Relaxed surfaces of Zr2Sc2Ru2Mn3Fe3 (P-6m2)

Miller indices refer to the conventional cell with roughly a = 5.1 Å, c = 8.3 Å. A slab's termination, or an adsorbate's site, needn't be the most stable one. Unless it was free, the lattice is the bulk crystal's, which may come from another functional.

A (10-10) slab (9 Fe, 9 Mn, 6 Ru, 6 Sc and 6 Zr atoms, net moment 29.4 μB), relaxed in r2SCAN with the first 12 atoms held:
36
Lattice="5.0339 0 0 0 8.4674 0 0 0 26.8469" pbc="T T F"
Fe 4.854 4.234 11.918
Sc 2.344 2.71 11.954
Sc 2.344 5.757 11.954
Mn 1.112 0 12.71
Mn 3.578 0 12.686
Ru 4.788 2.149 13.404
Ru 4.788 6.319 13.404
Fe 1.048 4.234 14.172
Fe 3.515 4.234 14.174
Mn 4.829 0 14.929
Zr 2.278 1.642 14.902
Zr 2.278 6.825 14.902
Sc 4.907 2.69 7.577
Sc 4.907 5.777 7.577
Fe 2.379 4.234 7.694
Mn 1.249 0 8.199
Mn 3.826 0 8.225
Ru 2.368 2.131 8.965
Ru 2.368 6.336 8.965
Fe 1.059 4.234 9.757
Fe 3.657 4.234 9.781
Mn 2.453 0 10.5
Zr 4.894 1.654 10.472
Zr 4.894 6.813 10.472
Fe 2.24 4.234 16.321
Sc 4.766 2.708 16.366
Sc 4.766 5.759 16.366
Mn 0.948 0 17.141
Mn 3.514 0 17.2
Ru 2.161 2.148 17.875
Ru 2.161 6.32 17.875
Fe 0.889 4.234 18.517
Fe 3.518 4.234 18.496
Zr 4.643 1.664 19.243
Zr 4.643 6.803 19.243
Mn 2.12 0 19.526

A (0001) slab (6 Fe, 6 Mn, 4 Ru, 4 Sc and 4 Zr atoms, net moment 18 μB), relaxed in r2SCAN with the first 11 atoms held:
24
Lattice="5.0339 0 0 -2.4121 4.4184 0 0 0 31.3735" pbc="T T F"
Mn 1.321 0.716 13.257
Mn 3.788 0.739 13.257
Mn 2.626 2.916 13.257
Zr 0.076 2.942 14.899
Ru 4.998 0.022 15.406
Sc 2.553 1.472 15.967
Fe 0.03 1.507 17.491
Fe -1.155 3.672 17.491
Fe 1.313 3.67 17.491
Sc 2.553 1.472 19.014
Ru 4.998 0.022 19.576
Sc 2.554 1.472 7.613
Fe 0.053 1.522 9.043
Fe 1.312 3.643 9.043
Fe -1.149 3.669 9.015
Sc 2.562 1.467 10.563
Ru 5.014 0.012 11.099
Zr 0.078 2.941 11.632
Zr 0.073 2.944 20.09
Mn 1.315 0.709 21.718
Mn 2.63 2.925 21.718
Mn 3.732 0.772 21.75
Zr 0.129 2.91 23.29
Ru 4.986 0.029 23.656

A (10-12) slab (12 Fe, 12 Mn, 8 Ru, 8 Sc and 8 Zr atoms, net moment 38.4 μB), relaxed in r2SCAN with the first 18 atoms held:
48
Lattice="5.0339 0 0 0.2097 12.2387 0 0 0 26.9815" pbc="T T F"
Sc 4.966 5.606 11.414
Mn 2.417 1.583 11.515
Ru 2.376 4.17 12.012
Ru 4.998 10.245 11.966
Fe 2.442 6.685 12.489
Zr 4.9 2.738 12.682
Mn 3.578 0.012 13.021
Mn 1.321 12.234 13.037
Zr 2.488 9.515 13.368
Sc 4.966 7.714 13.614
Fe 1.103 5.057 14.05
Fe 3.669 5.059 14.048
Sc 2.344 2.416 14.471
Mn 5.039 10.631 14.572
Ru 2.376 7.055 15.022
Ru 4.788 0.98 15.069
Fe 4.854 3.495 15.546
Zr 2.488 11.787 15.739
Sc 4.786 1.74 7.637
Fe 1.241 11.394 8.103
Fe 3.808 11.384 8.086
Mn 5.03 4.943 8.319
Sc 2.502 8.723 8.283
Ru 2.344 1.113 8.939
Ru 5.002 7.323 9.033
Fe 5.042 9.819 9.454
Zr 2.498 5.98 9.676
Mn 1.174 3.195 9.86
Mn 3.736 3.204 9.946
Zr 4.884 0.44 10.345
Sc 2.54 10.845 10.563
Fe 1.256 8.235 11.009
Fe 3.713 8.235 11.007
Mn 1.157 9.078 16.096
Mn 3.729 9.052 16.118
Zr 4.884 6.363 16.449
Sc 2.33 4.526 16.656
Fe 1.053 1.862 17.06
Fe 3.509 1.874 17.093
Sc 4.994 11.549 17.603
Mn 2.405 7.441 17.69
Ru 2.395 10.081 18.048
Ru 4.692 3.837 18.079
Fe 2.266 0.288 18.458
Zr 4.889 8.588 18.707
Mn 0.986 5.771 19.122
Zr 1.939 2.967 19.247
Mn 3.509 5.723 19.232

A (10-11) slab (9 Fe, 9 Mn, 6 Ru, 6 Sc and 6 Zr atoms, net moment 28.9 μB), relaxed in r2SCAN with the first 12 atoms held:
36
Lattice="5.0339 0 0 -2.4121 9.5509 0 0 0 26.1998" pbc="T T F"
Fe 1.103 1.363 11.419
Fe 3.669 1.364 11.417
Ru 2.376 3.568 11.701
Mn -1.3 5.794 12.08
Mn 1.166 5.805 12.059
Sc -0.068 8.547 12.663
Fe 4.854 0.363 13.337
Zr -0.134 3.324 13.263
Ru 2.376 7.378 13.689
Mn 2.417 4.768 14.047
Sc 2.344 1.697 14.073
Zr -0.134 6.236 14.783
Fe 1.191 3.414 7.626
Fe 3.729 3.409 7.715
Ru -0.033 5.532 7.974
Mn -1.159 7.843 8.059
Mn 1.388 7.865 8.106
Sc -0.089 1.031 8.649
Zr 2.507 5.374 9.293
Fe 2.432 2.4 9.423
Ru -0.042 9.429 9.741
Mn 0.037 6.814 10.144
Sc -0.051 3.738 10.188
Zr 2.477 8.32 10.83
Fe -1.368 8.886 15.341
Fe 1.106 8.878 15.345
Ru -0.275 1.533 15.655
Mn 1.087 3.766 16.026
Mn 3.59 3.795 16.008
Sc 2.353 6.513 16.5
Zr 2.238 1.345 17.124
Fe -0.165 7.88 17.176
Ru -0.249 5.401 17.57
Sc 2.354 9.224 17.958
Mn -0.259 2.718 18.133
Zr 2.239 4.275 18.526
